Relaxed structures: Cd2AlBiO6

In Cd2AlBiO6, one Cd atom in 8 (site 2 of 2) was replaced by Zn, Ag or In. All runs used one cell of 40 atoms, in which the atoms and the lattice relaxed.

Cd2AlBiO6 (R3), relaxed in r2SCAN (our DFT code):
{"group": "R3", "cell": {"a": 5.357, "c": 14.99}, "sites": [["Al", "3a", 0, 0, 0.3112], ["Bi", "3a", 0, 0, 0.0006], ["Cd", "3a", 0, 0, 0.5233], ["Cd", "3a", 0, 0, 0.7915], ["O", "9b", 0.055, 0.3389, 0.9131], ["O", "9b", 0.0596, 0.6843, 0.0625]]}

Cd2AlBiO6 (R3), relaxed in PBEsol (our DFT code):
{"group": "R3", "cell": {"a": 5.362, "c": 14.93}, "sites": [["Al", "3a", 0, 0, 0.3112], ["Bi", "3a", 0, 0, 0.0009], ["Cd", "3a", 0, 0, 0.5241], ["Cd", "3a", 0, 0, 0.7909], ["O", "9b", 0.0543, 0.3389, 0.9124], ["O", "9b", 0.0599, 0.6826, 0.063]]}

Cd2AlBiO6 (R3), relaxed in vdW-DF3-opt2 (Quantum ESPRESSO):
{"group": "R3", "cell": {"a": 5.402, "c": 14.947}, "sites": [["Al", "3a", 0, 0, 0.3104], ["Bi", "3a", 0, 0, 0.0017], ["Cd", "3a", 0, 0, 0.525], ["Cd", "3a", 0, 0, 0.7907], ["O", "9b", 0.0547, 0.3392, 0.912], ["O", "9b", 0.0601, 0.681, 0.0632]]}

Cd2AlBiO6 (R3), relaxed in r2SCAN+D3(BJ)-ATM (our DFT code):
{"group": "R3", "cell": {"a": 5.347, "c": 14.936}, "sites": [["Al", "3a", 0, 0, 0.3111], ["Bi", "3a", 0, 0, 0.0008], ["Cd", "3a", 0, 0, 0.5234], ["Cd", "3a", 0, 0, 0.7916], ["O", "9b", 0.0552, 0.3389, 0.9129], ["O", "9b", 0.0596, 0.684, 0.0626]]}

Cd2AlBiO6 (R3), relaxed in HSE06 (our DFT code):
{"group": "R3", "cell": {"a": 5.338, "c": 15.043}, "sites": [["Al", "3a", 0, 0, 0.3119], ["Bi", "3a", 0, 0, 0.9996], ["Cd", "3a", 0, 0, 0.5232], ["Cd", "3a", 0, 0, 0.7904], ["O", "9b", 0.0532, 0.3373, 0.914], ["O", "9b", 0.0587, 0.6873, 0.0621]]}

Zn substituting for Cd (site 2 of 2) in Cd2AlBiO6 (R3), 1 in 8, relaxed in r2SCAN (our DFT code):
{"group": "R3", "cell": {"a": 10.679, "c": 14.874}, "sites": [["Al", "3a", 0, 0, 0.3155], ["Al", "9b", 0.0017, 0.4995, 0.3096], ["Bi", "3a", 0, 0, 0], ["Bi", "9b", 0.167, 0.3343, 0.3341], ["Cd", "3a", 0, 0, 0.7902], ["Cd", "9b", 0.1669, 0.8325, 0.8558], ["Cd", "9b", 0.1691, 0.8305, 0.1243], ["O", "9b", 0.0015, 0.3094, 0.5795], ["O", "9b", 0.0026, 0.8219, 0.5789], ["O", "9b", 0.0074, 0.6437, 0.393], ["O", "9b", 0.0149, 0.1465, 0.4004], ["O", "9b", 0.0215, 0.1979, 0.7302], ["O", "9b", 0.0243, 0.8603, 0.2476], ["O", "9b", 0.1715, 0.142, 0.9111], ["O", "9b", 0.1734, 0.4796, 0.7284], ["Zn", "3a", 0, 0, 0.5291]]}

Zn substituting for Cd (site 2 of 2) in Cd2AlBiO6 (R3), 1 in 8, relaxed in PBEsol (our DFT code):
{"group": "R3", "cell": {"a": 10.691, "c": 14.81}, "sites": [["Al", "3a", 0, 0, 0.3153], ["Al", "9b", 0.0017, 0.4996, 0.3095], ["Bi", "3a", 0, 0, 0.0002], ["Bi", "9b", 0.1671, 0.3344, 0.3344], ["Cd", "3a", 0, 0, 0.7895], ["Cd", "9b", 0.1667, 0.8323, 0.8567], ["Cd", "9b", 0.1691, 0.8309, 0.1238], ["O", "9b", 0.0015, 0.3097, 0.5787], ["O", "9b", 0.0026, 0.8221, 0.5784], ["O", "9b", 0.0065, 0.6429, 0.3937], ["O", "9b", 0.0141, 0.1455, 0.4011], ["O", "9b", 0.0226, 0.1982, 0.7308], ["O", "9b", 0.0241, 0.8602, 0.247], ["O", "9b", 0.1714, 0.1423, 0.9104], ["O", "9b", 0.1727, 0.4786, 0.7289], ["Zn", "3a", 0, 0, 0.5287]]}

Zn substituting for Cd (site 2 of 2) in Cd2AlBiO6 (R3), 1 in 8, relaxed in r2SCAN+D3(BJ)-ATM (our DFT code):
{"group": "R3", "cell": {"a": 10.661, "c": 14.815}, "sites": [["Al", "3a", 0, 0, 0.3155], ["Al", "9b", 0.0018, 0.4995, 0.3095], ["Bi", "3a", 0, 0, 0], ["Bi", "9b", 0.1671, 0.3344, 0.3343], ["Cd", "3a", 0, 0, 0.79], ["Cd", "9b", 0.1668, 0.8324, 0.856], ["Cd", "9b", 0.169, 0.8306, 0.1244], ["O", "9b", 0.0014, 0.3094, 0.5793], ["O", "9b", 0.0027, 0.822, 0.5788], ["O", "9b", 0.0072, 0.6436, 0.3932], ["O", "9b", 0.015, 0.1464, 0.4008], ["O", "9b", 0.0216, 0.1981, 0.7304], ["O", "9b", 0.0244, 0.8605, 0.2475], ["O", "9b", 0.1716, 0.1419, 0.9108], ["O", "9b", 0.1733, 0.4796, 0.7285], ["Zn", "3a", 0, 0, 0.5281]]}

Zn substituting for Cd (site 2 of 2) in Cd2AlBiO6 (R3), 1 in 8, relaxed in HSE06 (our DFT code):
{"group": "R3", "cell": {"a": 10.64, "c": 14.953}, "sites": [["Al", "3a", 0, 0, 0.3159], ["Al", "9b", 0.0013, 0.4994, 0.3105], ["Bi", "3a", 0, 0, 0.9994], ["Bi", "9b", 0.1667, 0.334, 0.3329], ["Cd", "3a", 0, 0, 0.79], ["Cd", "9b", 0.1671, 0.3344, 0.8555], ["Cd", "9b", 0.1692, 0.8301, 0.1233], ["O", "9b", 0.0012, 0.3093, 0.5802], ["O", "9b", 0.0019, 0.8211, 0.5798], ["O", "9b", 0.0094, 0.646, 0.3927], ["O", "9b", 0.0156, 0.1486, 0.3986], ["O", "9b", 0.0193, 0.197, 0.7294], ["O", "9b", 0.0243, 0.8591, 0.248], ["O", "9b", 0.1704, 0.1423, 0.9125], ["O", "9b", 0.1748, 0.4814, 0.728], ["Zn", "3a", 0, 0, 0.5338]]}

Ag substituting for Cd (site 2 of 2) in Cd2AlBiO6 (R3), 1 in 8, spin-polarized, relaxed in r2SCAN (our DFT code):
{"group": "R3", "cell": {"a": 10.709, "c": 15.012}, "sites": [["Ag", "3a", 0, 0, 0.5183], ["Al", "3a", 0, 0, 0.3105], ["Al", "9b", 0.1658, 0.3337, 0.6451], ["Bi", "3a", 0, 0, 0.0009], ["Bi", "9b", 0.1668, 0.8325, 0.3339], ["Cd", "3a", 0, 0, 0.7913], ["Cd", "9b", 0.0002, 0.5002, 0.5232], ["Cd", "9b", 0.1673, 0.3352, 0.1257], ["O", "9b", 0.0025, 0.3089, 0.5801], ["O", "9b", 0.0035, 0.8092, 0.5803], ["O", "9b", 0.0081, 0.6453, 0.3959], ["O", "9b", 0.0087, 0.1458, 0.3948], ["O", "9b", 0.0212, 0.1969, 0.7297], ["O", "9b", 0.0247, 0.8606, 0.2463], ["O", "9b", 0.1697, 0.1417, 0.9133], ["O", "9b", 0.1747, 0.4792, 0.7293]]}

Ag substituting for Cd (site 2 of 2) in Cd2AlBiO6 (R3), 1 in 8, spin-polarized, relaxed in PBEsol (our DFT code):
{"group": "R3", "cell": {"a": 10.723, "c": 14.936}, "sites": [["Ag", "3a", 0, 0, 0.5178], ["Al", "3a", 0, 0, 0.3106], ["Al", "9b", 0.1657, 0.3335, 0.6448], ["Bi", "3a", 0, 0, 0.0008], ["Bi", "9b", 0.1669, 0.8324, 0.3343], ["Cd", "3a", 0, 0, 0.7904], ["Cd", "9b", 0.0002, 0.5003, 0.524], ["Cd", "9b", 0.167, 0.3345, 0.1251], ["O", "9b", 0.0024, 0.3094, 0.5794], ["O", "9b", 0.0034, 0.8107, 0.5796], ["O", "9b", 0.007, 0.6441, 0.3963], ["O", "9b", 0.0079, 0.1447, 0.3961], ["O", "9b", 0.0224, 0.1974, 0.7304], ["O", "9b", 0.0243, 0.8603, 0.2459], ["O", "9b", 0.17, 0.1421, 0.9123], ["O", "9b", 0.1741, 0.4783, 0.7297]]}

Ag substituting for Cd (site 2 of 2) in Cd2AlBiO6 (R3), 1 in 8, spin-polarized, relaxed in r2SCAN+D3(BJ)-ATM (our DFT code):
{"group": "R3", "cell": {"a": 10.69, "c": 14.958}, "sites": [["Ag", "3a", 0, 0, 0.5184], ["Al", "3a", 0, 0, 0.3105], ["Al", "9b", 0.1658, 0.3336, 0.645], ["Bi", "3a", 0, 0, 0.001], ["Bi", "9b", 0.1668, 0.8325, 0.334], ["Cd", "3a", 0, 0, 0.7913], ["Cd", "9b", 0.0001, 0.5002, 0.5234], ["Cd", "9b", 0.1673, 0.3352, 0.1257], ["O", "9b", 0.0025, 0.3088, 0.5799], ["O", "9b", 0.0036, 0.8092, 0.5801], ["O", "9b", 0.008, 0.6452, 0.396], ["O", "9b", 0.0087, 0.1458, 0.395], ["O", "9b", 0.0213, 0.197, 0.7299], ["O", "9b", 0.0249, 0.8608, 0.2461], ["O", "9b", 0.1698, 0.1416, 0.913], ["O", "9b", 0.1746, 0.4792, 0.7294]]}

In substituting for Cd (site 2 of 2) in Cd2AlBiO6 (R3), 1 in 8, relaxed in r2SCAN (our DFT code):
{"group": "R3", "cell": {"a": 10.765, "c": 14.858}, "sites": [["Al", "3a", 0, 0, 0.3111], ["Al", "9b", 0.0007, 0.4993, 0.3101], ["Bi", "3a", 0, 0, 0.9987], ["Bi", "9b", 0.1653, 0.3334, 0.3368], ["Cd", "3a", 0, 0, 0.7893], ["Cd", "9b", 0.0003, 0.5004, 0.5237], ["Cd", "9b", 0.0064, 0.5036, 0.791], ["In", "3a", 0, 0, 0.5182], ["O", "9b", 0.0017, 0.309, 0.5798], ["O", "9b", 0.0037, 0.8196, 0.5785], ["O", "9b", 0.0056, 0.1411, 0.4012], ["O", "9b", 0.0069, 0.6436, 0.3935], ["O", "9b", 0.0242, 0.1987, 0.7307], ["O", "9b", 0.0254, 0.8615, 0.2478], ["O", "9b", 0.1723, 0.1422, 0.9104], ["O", "9b", 0.1768, 0.479, 0.7287]]}

In substituting for Cd (site 2 of 2) in Cd2AlBiO6 (R3), 1 in 8, relaxed in PBEsol (our DFT code):
{"group": "R3", "cell": {"a": 10.771, "c": 14.812}, "sites": [["Al", "3a", 0, 0, 0.3108], ["Al", "9b", 0.0006, 0.4993, 0.3102], ["Bi", "3a", 0, 0, 0.9989], ["Bi", "9b", 0.1654, 0.3334, 0.3368], ["Cd", "3a", 0, 0, 0.7889], ["Cd", "9b", 0.0003, 0.5004, 0.5245], ["Cd", "9b", 0.0063, 0.5036, 0.7904], ["In", "3a", 0, 0, 0.5188], ["O", "9b", 0.0017, 0.3092, 0.5791], ["O", "9b", 0.0037, 0.8192, 0.5781], ["O", "9b", 0.0047, 0.1404, 0.4012], ["O", "9b", 0.0064, 0.6429, 0.3942], ["O", "9b", 0.0248, 0.1987, 0.7312], ["O", "9b", 0.0251, 0.8611, 0.247], ["O", "9b", 0.1721, 0.1426, 0.9099], ["O", "9b", 0.1762, 0.478, 0.7294]]}

In substituting for Cd (site 2 of 2) in Cd2AlBiO6 (R3), 1 in 8, relaxed in vdW-DF3-opt2 (Quantum ESPRESSO):
{"group": "R3", "cell": {"a": 10.851, "c": 14.828}, "sites": [["Al", "3a", 0, 0, 0.31], ["Al", "9b", 0.0007, 0.4994, 0.3095], ["Bi", "3a", 0, 0, 0.9996], ["Bi", "9b", 0, 0.4987, 0.0044], ["Cd", "3a", 0, 0, 0.7885], ["Cd", "9b", 0.0003, 0.5005, 0.5254], ["Cd", "9b", 0.0062, 0.5035, 0.7903], ["In", "3a", 0, 0, 0.5194], ["O", "9b", 0.0018, 0.3092, 0.5787], ["O", "9b", 0.0037, 0.1394, 0.4013], ["O", "9b", 0.004, 0.8195, 0.5778], ["O", "9b", 0.0056, 0.6421, 0.3944], ["O", "9b", 0.0251, 0.8612, 0.2465], ["O", "9b", 0.0257, 0.1989, 0.7314], ["O", "9b", 0.1724, 0.1426, 0.9094], ["O", "9b", 0.1754, 0.4772, 0.7295]]}

In substituting for Cd (site 2 of 2) in Cd2AlBiO6 (R3), 1 in 8, relaxed in r2SCAN+D3(BJ)-ATM (our DFT code):
{"group": "R3", "cell": {"a": 10.746, "c": 14.803}, "sites": [["Al", "3a", 0, 0, 0.311], ["Al", "9b", 0.0007, 0.4994, 0.31], ["Bi", "3a", 0, 0, 0.9987], ["Bi", "9b", 0.1653, 0.3334, 0.337], ["Cd", "3a", 0, 0, 0.7893], ["Cd", "9b", 0.0002, 0.5004, 0.5239], ["Cd", "9b", 0.0064, 0.5036, 0.7911], ["In", "3a", 0, 0, 0.5184], ["O", "9b", 0.0018, 0.3089, 0.5795], ["O", "9b", 0.0037, 0.8195, 0.5784], ["O", "9b", 0.0054, 0.141, 0.4012], ["O", "9b", 0.0068, 0.6435, 0.3936], ["O", "9b", 0.0244, 0.1988, 0.7308], ["O", "9b", 0.0255, 0.8617, 0.2476], ["O", "9b", 0.1723, 0.1421, 0.9101], ["O", "9b", 0.1768, 0.4789, 0.7288]]}

In substituting for Cd (site 2 of 2) in Cd2AlBiO6 (R3), 1 in 8, relaxed in HSE06 (our DFT code):
{"group": "R3", "cell": {"a": 10.726, "c": 14.922}, "sites": [["Al", "3a", 0, 0, 0.3119], ["Al", "9b", 0.0005, 0.4991, 0.3109], ["Bi", "3a", 0, 0, 0.9976], ["Bi", "9b", 0.1655, 0.3335, 0.3354], ["Cd", "3a", 0, 0, 0.7882], ["Cd", "9b", 0.0004, 0.5003, 0.5234], ["Cd", "9b", 0.006, 0.5035, 0.7898], ["In", "3a", 0, 0, 0.518], ["O", "9b", 0.001, 0.3093, 0.5807], ["O", "9b", 0.0027, 0.8198, 0.5794], ["O", "9b", 0.008, 0.1435, 0.4011], ["O", "9b", 0.0087, 0.6455, 0.3932], ["O", "9b", 0.0219, 0.1983, 0.7303], ["O", "9b", 0.0251, 0.8604, 0.2487], ["O", "9b", 0.1711, 0.1423, 0.9117], ["O", "9b", 0.1782, 0.4814, 0.7281]]}
